Relaxed structures from a DFT study of Ta on Al's site at the 1/2⟨110⟩ edge dislocation in Al (Fm-3m)

They can include metastable forms and reference structures, such as a clean host or a free molecule. Learned potentials proposed many of the starting structures, and made any amorphous part.

The defect in the dipole's cell (Al743Ta), relaxed in PBEsol with the first 502 atoms held:
744
Lattice="44.2214 0 0 0.0733 27.8419 2.4589 0 0 9.8355" pbc="T T T"
Al 5.705 1.381 0.748
Al 17.616 1.38 0.744
Al 8.663 1.494 0.717
Al 11.652 1.538 0.703
Al 14.649 1.497 0.713
Al 29.39 0.795 0.841
Al 26.454 0.918 0.82
Al 23.516 1.069 0.798
Al 2.763 1.239 0.775
Al 20.571 1.227 0.774
Al 29.549 7.71 0.784
Al 32.38 7.662 0.786
Al 35.214 7.672 0.785
Al 38.047 7.735 0.78
Al 26.724 7.805 0.781
Al 40.875 7.838 0.775
Al 23.913 7.932 0.781
Al 43.688 7.966 0.775
Al 2.254 8.104 0.787
Al 21.132 8.079 0.795
Al 18.395 8.247 0.841
Al 4.997 8.258 0.827
Al 7.69 8.405 0.917
Al 15.707 8.394 0.939
Al 10.361 8.413 1.019
Al 13.035 8.398 1.031
Al 7.086 3.719 1.524
Al 16.238 3.718 1.517
Al 10.112 3.793 1.476
Al 13.195 3.79 1.47
Al 33.798 3.027 1.644
Al 27.994 3.139 1.628
Al 30.898 3.052 1.641
Al 36.697 3.073 1.636
Al 39.597 3.172 1.621
Al 25.085 3.265 1.61
Al 42.499 3.298 1.605
Al 1.188 3.435 1.587
Al 22.164 3.411 1.589
Al 4.118 3.578 1.564
Al 19.221 3.568 1.561
Al 30.992 10.008 1.591
Al 28.193 10.083 1.593
Al 25.406 10.202 1.598
Al 0.751 10.38 1.605
Al 22.637 10.352 1.61
Al 3.505 10.539 1.625
Al 19.889 10.521 1.634
Al 25.61 17.272 1.602
Al 22.864 17.443 1.628
Al 20.097 17.596 1.641
Al 6.101 17.719 1.649
Al 17.312 17.719 1.646
Al 8.904 17.8 1.65
Al 11.71 17.828 1.65
Al 14.514 17.8 1.649
Al 6.241 10.697 1.658
Al 17.155 10.689 1.668
Al 8.977 10.79 1.696
Al 11.7 10.8 1.716
Al 14.421 10.78 1.704
Al 11.655 6.036 2.095
Al 8.524 6.027 2.199
Al 14.783 6.018 2.173
Al 5.454 5.922 2.335
Al 17.883 5.912 2.322
Al 32.364 5.342 2.441
Al 29.497 5.393 2.436
Al 35.23 5.352 2.439
Al 38.097 5.42 2.431
Al 26.625 5.492 2.425
Al 40.967 5.527 2.42
Al 23.745 5.62 2.411
Al 43.842 5.652 2.407
Al 2.512 5.784 2.388
Al 20.845 5.761 2.386
Al 26.855 12.482 2.41
Al 24.095 12.63 2.425
Al 21.346 12.799 2.448
Al 24.37 19.717 2.442
Al 22.008 26.727 2.445
Al 4.394 26.88 2.424
Al 19.069 26.879 2.423
Al 7.321 27.003 2.404
Al 16.133 27.007 2.401
Al 4.802 12.976 2.467
Al 18.598 12.964 2.473
Al 7.563 13.094 2.491
Al 10.326 13.146 2.512
Al 13.083 13.143 2.515
Al 15.841 13.085 2.497
Al 21.592 19.866 2.459
Al 18.784 19.995 2.46
Al 7.463 20.091 2.46
Al 10.297 20.148 2.455
Al 13.13 20.15 2.454
Al 15.961 20.096 2.456
Al 27.911 26.417 2.5
Al 24.955 26.569 2.469
Al 22.045 1.147 3.245
Al 1.297 1.166 3.244
Al 4.233 1.311 3.221
Al 19.095 1.305 3.219
Al 7.181 1.444 3.191
Al 16.135 1.446 3.186
Al 10.153 1.526 3.166
Al 13.155 1.528 3.164
Al 30.964 7.679 3.245
Al 33.797 7.66 3.245
Al 36.631 7.697 3.241
Al 28.135 7.753 3.241
Al 39.463 7.782 3.236
Al 25.316 7.866 3.239
Al 42.284 7.9 3.233
Al 0.865 8.034 3.237
Al 22.517 8.003 3.244
Al 25.527 14.91 3.235
Al 30.859 0.752 3.307
Al 27.922 0.852 3.29
Al 24.986 0.992 3.268
Al 3.632 8.179 3.261
Al 19.757 8.16 3.271
Al 6.349 8.34 3.325
Al 17.047 8.333 3.343
Al 22.78 15.08 3.26
Al 20.027 15.244 3.281
Al 6.145 15.385 3.292
Al 17.263 15.379 3.293
Al 8.927 15.467 3.3
Al 11.709 15.494 3.305
Al 14.488 15.464 3.302
Al 26.151 21.96 3.344
Al 23.22 22.108 3.301
Al 20.329 22.245 3.282
Al 5.983 22.359 3.272
Al 8.851 22.444 3.263
Al 14.583 22.448 3.261
Al 17.453 22.364 3.269
Al 11.717 22.477 3.258
Al 9.027 8.428 3.433
Al 11.697 8.394 3.499
Al 14.37 8.41 3.452
Al 11.652 3.796 3.923
Al 2.65 3.506 4.036
Al 20.697 3.488 4.035
Al 17.735 3.647 4
Al 5.596 3.651 4.005
Al 8.59 3.769 3.958
Al 14.726 3.768 3.95
Al 32.348 3.03 4.102
Al 35.247 3.042 4.1
Al 29.447 3.089 4.094
Al 38.147 3.118 4.088
Al 26.541 3.199 4.078
Al 41.047 3.233 4.072
Al 23.627 3.337 4.059
Al 43.952 3.366 4.055
Al 29.592 10.04 4.051
Al 26.798 10.138 4.054
Al 24.019 10.274 4.062
Al 21.261 10.434 4.079
Al 2.13 10.458 4.072
Al 4.874 10.62 4.099
Al 18.521 10.609 4.109
Al 15.787 10.747 4.146
Al 7.609 10.757 4.136
Al 24.239 17.359 4.075
Al 21.483 17.522 4.095
Al 18.706 17.662 4.103
Al 7.502 17.765 4.108
Al 10.307 17.821 4.109
Al 13.113 17.821 4.108
Al 15.914 17.766 4.107
Al 24.828 24.307 4.126
Al 21.895 24.46 4.102
Al 4.472 24.598 4.084
Al 18.979 24.6 4.082
Al 7.372 24.71 4.068
Al 16.072 24.715 4.065
Al 10.271 24.779 4.057
Al 13.17 24.782 4.056
Al 10.341 10.801 4.169
Al 13.059 10.794 4.173
Al 10.096 6.039 4.586
Al 13.213 6.032 4.57
Al 6.968 5.985 4.738
Al 16.353 5.978 4.715
Al 19.376 5.836 4.822
Al 3.973 5.853 4.828
Al 11.724 27.094 4.846
Al 33.797 5.339 4.899
Al 28.062 5.438 4.89
Al 30.931 5.361 4.898
Al 36.663 5.38 4.894
Al 39.532 5.47 4.885
Al 25.187 5.554 4.878
Al 42.403 5.588 4.873
Al 1.063 5.718 4.858
Al 22.299 5.689 4.859
Al 28.239 12.423 4.863
Al 25.473 12.552 4.875
Al 22.72 12.714 4.894
Al 3.424 12.899 4.914
Al 19.973 12.884 4.919
Al 6.181 13.042 4.938
Al 17.221 13.032 4.944
Al 25.742 19.634 4.881
Al 22.986 19.793 4.912
Al 20.191 19.933 4.919
Al 6.047 20.046 4.921
Al 17.374 20.05 4.917
Al 8.88 20.126 4.916
Al 14.546 20.129 4.914
Al 11.713 20.156 4.913
Al 26.432 26.49 4.943
Al 23.481 26.648 4.915
Al 2.931 26.811 4.892
Al 20.538 26.804 4.893
Al 5.857 26.946 4.872
Al 17.601 26.947 4.871
Al 8.787 27.05 4.854
Al 14.664 27.054 4.852
Al 8.945 13.128 4.961
Al 14.462 13.121 4.967
Al 11.705 13.151 4.976
Al 8.663 1.494 5.635
Al 11.652 1.538 5.621
Al 14.649 1.497 5.631
Al 26.454 0.919 5.738
Al 23.516 1.069 5.716
Al 2.763 1.239 5.692
Al 20.571 1.227 5.692
Al 5.705 1.381 5.666
Al 17.616 1.38 5.662
Al 29.549 7.71 5.702
Al 32.38 7.662 5.704
Al 35.214 7.672 5.702
Al 38.047 7.735 5.698
Al 26.724 7.805 5.698
Al 40.875 7.838 5.693
Al 23.913 7.932 5.698
Al 43.688 7.966 5.693
Al 2.254 8.104 5.704
Al 21.132 8.079 5.712
Al 4.997 8.258 5.745
Al 26.903 14.833 5.681
Al 24.154 14.994 5.707
Al 21.405 15.164 5.73
Al 4.758 15.325 5.746
Al 18.647 15.317 5.747
Al 21.772 22.178 5.749
Al 18.89 22.308 5.734
Al 7.418 22.407 5.726
Al 16.018 22.412 5.723
Al 10.284 22.468 5.719
Al 13.15 22.47 5.718
Al 29.39 0.795 5.759
Al 18.395 8.247 5.759
Al 7.69 8.405 5.835
Al 7.536 15.433 5.756
Al 15.876 15.428 5.757
Al 10.318 15.488 5.762
Al 13.099 15.486 5.763
Al 24.678 22.036 5.776
Al 10.361 8.413 5.937
Al 13.035 8.397 5.948
Al 15.707 8.394 5.856
Al 7.086 3.719 6.442
Al 16.238 3.718 6.435
Al 10.112 3.792 6.393
Al 13.195 3.789 6.388
Al 27.994 3.139 6.546
Al 39.597 3.172 6.539
Al 25.085 3.265 6.528
Al 42.499 3.298 6.522
Al 1.188 3.435 6.505
Al 22.164 3.411 6.507
Al 4.118 3.578 6.481
Al 19.221 3.568 6.479
Al 30.992 10.008 6.509
Al 28.193 10.083 6.511
Al 25.406 10.202 6.516
Al 0.751 10.38 6.522
Al 22.637 10.352 6.528
Al 3.505 10.539 6.543
Al 25.61 17.272 6.52
Al 22.864 17.443 6.545
Al 20.435 24.532 6.55
Al 5.922 24.658 6.534
Al 17.525 24.662 6.532
Al 8.822 24.752 6.52
Al 11.72 24.79 6.514
Al 14.621 24.756 6.518
Al 33.798 3.027 6.561
Al 30.898 3.052 6.558
Al 36.697 3.073 6.554
Al 19.889 10.521 6.552
Al 6.241 10.697 6.576
Al 17.155 10.689 6.586
Al 8.977 10.79 6.614
Al 11.7 10.8 6.634
Al 14.421 10.78 6.622
Al 20.097 17.596 6.559
Al 6.101 17.719 6.567
Al 17.312 17.719 6.564
Al 8.904 17.8 6.567
Al 11.71 17.828 6.567
Al 14.514 17.8 6.566
Al 26.307 24.227 6.601
Al 23.359 24.385 6.572
Al 11.655 6.036 7.013
Al 8.525 6.027 7.116
Al 14.782 6.018 7.09
Al 17.883 5.912 7.24
Al 38.097 5.42 7.349
Al 26.625 5.492 7.343
Al 40.967 5.527 7.338
Al 23.745 5.62 7.328
Al 43.842 5.652 7.325
Al 2.512 5.784 7.306
Al 20.845 5.761 7.304
Al 5.454 5.922 7.253
Al 26.855 12.481 7.327
Al 24.095 12.63 7.343
Al 4.394 26.88 7.342
Al 19.069 26.879 7.341
Al 7.321 27.003 7.321
Al 16.133 27.007 7.319
Al 10.255 27.081 7.307
Al 13.195 27.084 7.307
Al 32.364 5.342 7.358
Al 29.497 5.393 7.354
Al 35.23 5.352 7.356
Al 21.346 12.799 7.365
Al 4.802 12.976 7.385
Al 18.598 12.964 7.391
Al 7.563 13.094 7.408
Al 10.326 13.146 7.43
Al 13.083 13.143 7.433
Al 15.841 13.085 7.415
Al 24.37 19.717 7.36
Al 21.592 19.866 7.376
Al 18.784 19.995 7.377
Al 7.463 20.091 7.377
Al 10.297 20.148 7.373
Al 13.13 20.15 7.372
Al 15.961 20.096 7.374
Al 27.911 26.417 7.418
Al 24.955 26.569 7.387
Al 22.008 26.727 7.363
Al 4.233 1.311 8.139
Al 19.095 1.305 8.136
Al 7.181 1.444 8.108
Al 16.135 1.446 8.104
Al 10.153 1.526 8.083
Al 13.154 1.528 8.081
Al 30.859 0.752 8.224
Al 27.922 0.852 8.207
Al 24.986 0.992 8.185
Al 22.045 1.147 8.163
Al 1.297 1.166 8.161
Al 30.964 7.68 8.162
Al 33.797 7.66 8.162
Al 36.631 7.697 8.159
Al 28.135 7.753 8.158
Al 39.463 7.782 8.153
Al 25.316 7.866 8.156
Al 42.284 7.9 8.15
Al 0.865 8.034 8.155
Al 22.518 8.003 8.161
Al 3.632 8.179 8.178
Al 19.757 8.159 8.188
Al 6.349 8.34 8.242
Al 25.527 14.91 8.153
Al 22.78 15.08 8.178
Al 20.027 15.244 8.198
Al 6.145 15.385 8.21
Al 17.263 15.379 8.211
Al 8.927 15.467 8.218
Al 11.709 15.494 8.223
Al 14.488 15.464 8.22
Al 23.22 22.108 8.219
Al 20.329 22.245 8.2
Al 5.983 22.359 8.19
Al 8.851 22.444 8.18
Al 14.583 22.448 8.178
Al 17.453 22.364 8.187
Al 11.717 22.477 8.176
Al 17.047 8.334 8.26
Al 26.151 21.96 8.262
Al 9.026 8.428 8.35
Al 11.697 8.394 8.416
Al 14.37 8.41 8.369
Al 11.652 3.796 8.841
Al 17.735 3.647 8.917
Al 5.597 3.651 8.922
Al 8.59 3.769 8.875
Al 14.726 3.768 8.867
Al 32.348 3.03 9.02
Al 35.247 3.042 9.017
Al 29.447 3.089 9.011
Al 38.147 3.118 9.005
Al 26.541 3.199 8.996
Al 41.047 3.233 8.989
Al 23.627 3.337 8.976
Al 43.952 3.366 8.972
Al 2.649 3.506 8.953
Al 20.697 3.488 8.953
Al 29.592 10.04 8.968
Al 26.798 10.138 8.971
Al 24.019 10.274 8.979
Al 21.261 10.434 8.996
Al 2.13 10.458 8.99
Al 4.874 10.62 9.017
Al 18.522 10.609 9.026
Al 24.239 17.359 8.993
Al 21.483 17.522 9.012
Al 18.706 17.662 9.021
Al 7.502 17.765 9.025
Al 10.307 17.821 9.026
Al 13.113 17.821 9.025
Al 15.914 17.766 9.024
Al 24.828 24.307 9.044
Al 21.895 24.46 9.019
Al 4.472 24.598 9.001
Al 18.979 24.6 8.999
Al 7.372 24.71 8.985
Al 16.072 24.715 8.983
Al 10.271 24.779 8.975
Al 13.17 24.782 8.974
Al 15.787 10.747 9.063
Al 7.609 10.757 9.053
Al 10.341 10.801 9.086
Al 13.059 10.794 9.09
Al 10.095 6.039 9.503
Al 13.213 6.032 9.488
Al 16.352 5.978 9.631
Al 19.376 5.836 9.739
Al 3.973 5.853 9.745
Al 6.968 5.985 9.654
Al 33.797 5.339 9.816
Al 28.062 5.438 9.807
Al 30.931 5.361 9.815
Al 36.663 5.38 9.811
Al 39.532 5.47 9.802
Al 25.187 5.554 9.795
Al 42.403 5.588 9.79
Al 1.063 5.718 9.775
Al 22.299 5.689 9.777
Al 28.239 12.423 9.78
Al 25.473 12.552 9.792
Al 22.72 12.714 9.812
Al 3.424 12.899 9.832
Al 19.973 12.884 9.837
Al 25.742 19.634 9.798
Al 22.986 19.793 9.829
Al 20.191 19.933 9.836
Al 6.047 20.046 9.838
Al 17.374 20.05 9.834
Al 8.88 20.126 9.833
Al 14.546 20.129 9.831
Al 11.713 20.156 9.83
Al 23.481 26.648 9.833
Al 2.931 26.811 9.81
Al 20.538 26.804 9.81
Al 5.857 26.946 9.79
Al 17.601 26.948 9.788
Al 8.787 27.05 9.771
Al 11.724 27.094 9.764
Al 14.664 27.054 9.77
Al 6.181 13.042 9.855
Al 17.221 13.032 9.861
Al 8.945 13.128 9.878
Al 14.462 13.122 9.884
Al 11.705 13.151 9.893
Al 26.432 26.49 9.86
Al 26.903 14.833 10.599
Al 24.154 14.994 10.624
Al 21.405 15.164 10.648
Al 7.418 22.407 10.643
Al 16.018 22.412 10.64
Al 10.284 22.468 10.636
Al 13.15 22.47 10.635
Al 4.758 15.325 10.664
Al 18.647 15.317 10.664
Al 7.536 15.433 10.673
Al 15.876 15.428 10.674
Al 10.318 15.488 10.68
Al 13.099 15.486 10.681
Al 24.677 22.036 10.693
Al 21.772 22.178 10.667
Al 18.89 22.308 10.651
Al 17.525 24.662 11.449
Al 8.822 24.751 11.437
Al 11.72 24.79 11.431
Al 14.621 24.756 11.435
Al 26.307 24.227 11.519
Al 23.359 24.385 11.489
Al 20.435 24.532 11.468
Al 5.922 24.658 11.452
Al 10.255 27.081 12.225
Al 13.195 27.084 12.224
Al 35.273 0.738 0.846
Al 38.202 0.822 0.829
Al 41.132 0.958 0.81
Al 44.059 1.098 0.795
Al 32.333 0.718 0.851
Al 31.071 17.03 1.544
Al 33.785 16.984 1.541
Al 33.8 9.99 1.591
Al 36.607 10.025 1.594
Al 39.402 10.114 1.595
Al 42.194 10.24 1.596
Al 28.337 17.107 1.57
Al 36.52 17.082 1.556
Al 39.239 17.208 1.587
Al 41.98 17.303 1.63
Al 0.522 17.458 1.641
Al 3.306 17.597 1.646
Al 32.432 19.422 2.219
Al 35.068 19.33 2.265
Al 29.767 19.411 2.288
Al 32.405 12.319 2.396
Al 35.192 12.334 2.401
Al 29.626 12.374 2.399
Al 37.968 12.431 2.405
Al 40.738 12.521 2.416
Al 43.508 12.659 2.428
Al 2.046 12.82 2.445
Al 27.094 19.545 2.391
Ta 37.746 19.507 2.351
Al 40.48 19.585 2.436
Al 1.472 26.74 2.442
Al 43.242 19.731 2.456
Al 1.818 19.866 2.466
Al 4.635 19.991 2.463
Al 30.884 26.306 2.533
Al 33.901 26.262 2.532
Al 36.873 26.32 2.515
Al 39.836 26.455 2.484
Al 42.77 26.6 2.46
Al 33.784 14.645 3.194
Al 31.031 14.676 3.194
Al 36.555 14.736 3.207
Al 28.277 14.766 3.211
Al 39.314 14.841 3.229
Al 33.8 0.719 3.308
Al 36.737 0.78 3.296
Al 39.666 0.892 3.278
Al 42.595 1.026 3.262
Al 42.081 14.935 3.253
Al 0.611 15.096 3.269
Al 3.372 15.255 3.282
Al 41.585 21.988 3.308
Al 0.242 22.111 3.291
Al 3.118 22.241 3.28
Al 35.706 21.701 3.437
Al 38.628 21.881 3.41
Al 29.207 21.823 3.472
Al 32.334 21.777 3.625
Al 32.395 9.988 4.05
Al 32.41 16.992 4.002
Al 35.12 16.985 4.011
Al 29.698 17.054 4.014
Al 37.875 17.148 3.993
Al 26.97 17.183 4.046
Al 35.202 9.997 4.051
Al 38.006 10.063 4.05
Al 40.803 10.169 4.054
Al 43.586 10.307 4.057
Al 40.641 17.207 4.077
Al 43.377 17.371 4.098
Al 1.914 17.531 4.102
Al 4.702 17.664 4.107
Al 39.96 24.194 4.14
Al 42.883 24.332 4.114
Al 1.574 24.464 4.099
Al 30.815 24.039 4.223
Al 33.949 23.971 4.209
Al 27.799 24.148 4.163
Al 36.97 24.052 4.206
Al 31.101 19.404 4.698
Al 33.762 19.378 4.685
Al 36.425 19.38 4.77
Al 28.433 19.46 4.807
Al 39.122 19.532 4.823
Al 31.013 12.339 4.858
Al 33.795 12.314 4.858
Al 36.58 12.356 4.856
Al 39.356 12.449 4.863
Al 42.127 12.584 4.881
Al 0.669 12.737 4.896
Al 41.854 19.646 4.901
Al 0.411 19.801 4.919
Al 3.222 19.931 4.925
Al 41.305 26.533 4.931
Al 44.234 26.671 4.908
Al 32.403 26.259 4.987
Al 35.381 26.291 4.985
Al 29.4 26.353 4.98
Al 38.356 26.39 4.955
Al 38.204 0.83 5.746
Al 41.133 0.957 5.727
Al 44.06 1.097 5.711
Al 29.652 14.714 5.663
Al 32.406 14.654 5.654
Al 35.167 14.657 5.659
Al 37.936 14.731 5.666
Al 40.7 14.859 5.7
Al 43.458 15.015 5.724
Al 1.993 15.177 5.736
Al 1.676 22.177 5.743
Al 4.55 22.302 5.737
Al 32.331 0.722 5.771
Al 35.269 0.74 5.765
Al 40.093 21.921 5.81
Al 43.01 22.045 5.757
Al 27.654 21.887 5.851
Al 30.77 21.787 6.025
Al 33.96 21.76 6.013
Al 37.027 21.819 5.973
Al 36.51 17.024 6.433
Al 33.799 9.986 6.51
Al 36.606 10.027 6.511
Al 39.405 10.114 6.512
Al 42.196 10.234 6.514
Al 31.066 17.025 6.465
Al 33.778 16.996 6.463
Al 28.338 17.108 6.49
Al 39.247 17.152 6.463
Al 41.996 17.297 6.548
Al 3.026 24.533 6.549
Al 0.526 17.456 6.559
Al 3.306 17.598 6.563
Al 38.464 24.132 6.632
Al 41.425 24.266 6.577
Al 0.121 24.399 6.559
Al 32.38 24.001 6.684
Al 35.442 24.032 6.689
Al 29.3 24.079 6.655
Al 32.448 19.425 7.131
Al 29.777 19.409 7.212
Al 35.112 19.376 7.172
Al 32.405 12.32 7.318
Al 35.189 12.327 7.32
Al 29.625 12.375 7.32
Al 37.969 12.401 7.321
Al 40.742 12.509 7.335
Al 43.508 12.659 7.347
Al 37.787 19.434 7.277
Al 27.095 19.546 7.308
Al 40.492 19.584 7.344
Al 2.046 12.819 7.364
Al 43.24 19.733 7.376
Al 1.816 19.864 7.382
Al 4.633 19.99 7.382
Al 30.899 26.298 7.444
Al 36.873 26.343 7.429
Al 39.832 26.462 7.401
Al 42.775 26.603 7.376
Al 1.475 26.74 7.358
Al 33.887 26.272 7.456
Al 31.033 14.683 8.114
Al 33.792 14.656 8.111
Al 36.553 14.687 8.12
Al 28.277 14.767 8.13
Al 39.318 14.788 8.139
Al 33.802 0.719 8.228
Al 36.739 0.772 8.217
Al 39.665 0.889 8.196
Al 42.597 1.027 8.18
Al 42.072 14.942 8.172
Al 0.608 15.103 8.189
Al 3.372 15.256 8.199
Al 41.578 21.987 8.23
Al 0.246 22.116 8.205
Al 3.117 22.242 8.2
Al 38.642 21.868 8.289
Al 29.198 21.822 8.391
Al 32.373 21.777 8.515
Al 35.47 21.766 8.48
Al 32.438 17.018 8.917
Al 35.159 17.012 8.922
Al 29.71 17.057 8.935
Al 37.879 17.057 8.891
Al 32.396 9.989 8.968
Al 35.203 10.001 8.97
Al 38.007 10.062 8.97
Al 40.801 10.174 8.973
Al 43.586 10.307 8.976
Al 26.973 17.183 8.961
Al 40.6 17.224 8.982
Al 43.352 17.388 9.016
Al 1.907 17.531 9.023
Al 4.7 17.663 9.024
Al 42.892 24.334 9.028
Al 1.579 24.47 9.013
Al 30.835 24.029 9.132
Al 27.798 24.147 9.082
Al 36.977 24.065 9.093
Al 39.964 24.203 9.058
Al 33.913 24.01 9.162
Al 31.112 19.409 9.622
Al 33.776 19.415 9.592
Al 36.446 19.375 9.701
Al 28.436 19.458 9.719
Al 31.016 12.341 9.775
Al 33.799 12.322 9.776
Al 36.583 12.361 9.781
Al 39.352 12.458 9.79
Al 42.124 12.589 9.8
Al 0.666 12.74 9.813
Al 39.12 19.5 9.778
Al 41.851 19.676 9.824
Al 0.41 19.8 9.842
Al 3.221 19.93 9.841
Al 41.307 26.535 9.845
Al 44.236 26.672 9.825
Al 29.401 26.35 9.89
Al 32.389 26.273 9.92
Al 35.395 26.288 9.904
Al 38.355 26.391 9.871
Al 29.657 14.718 10.578
Al 32.414 14.66 10.563
Al 35.174 14.666 10.577
Al 37.935 14.782 10.598
Al 40.692 14.871 10.621
Al 43.448 15.022 10.635
Al 1.989 15.179 10.652
Al 40.086 21.905 10.729
Al 43.028 22.056 10.673
Al 1.679 22.178 10.663
Al 4.553 22.302 10.652
Al 37.137 21.813 10.768
Al 27.656 21.884 10.774
Al 30.781 21.791 10.928
Al 33.885 21.772 11.007
Al 38.484 24.135 11.53
Al 41.433 24.263 11.496
Al 0.125 24.403 11.48
Al 3.024 24.532 11.467
Al 32.36 24.017 11.627
Al 35.479 23.99 11.578
Al 29.301 24.08 11.566
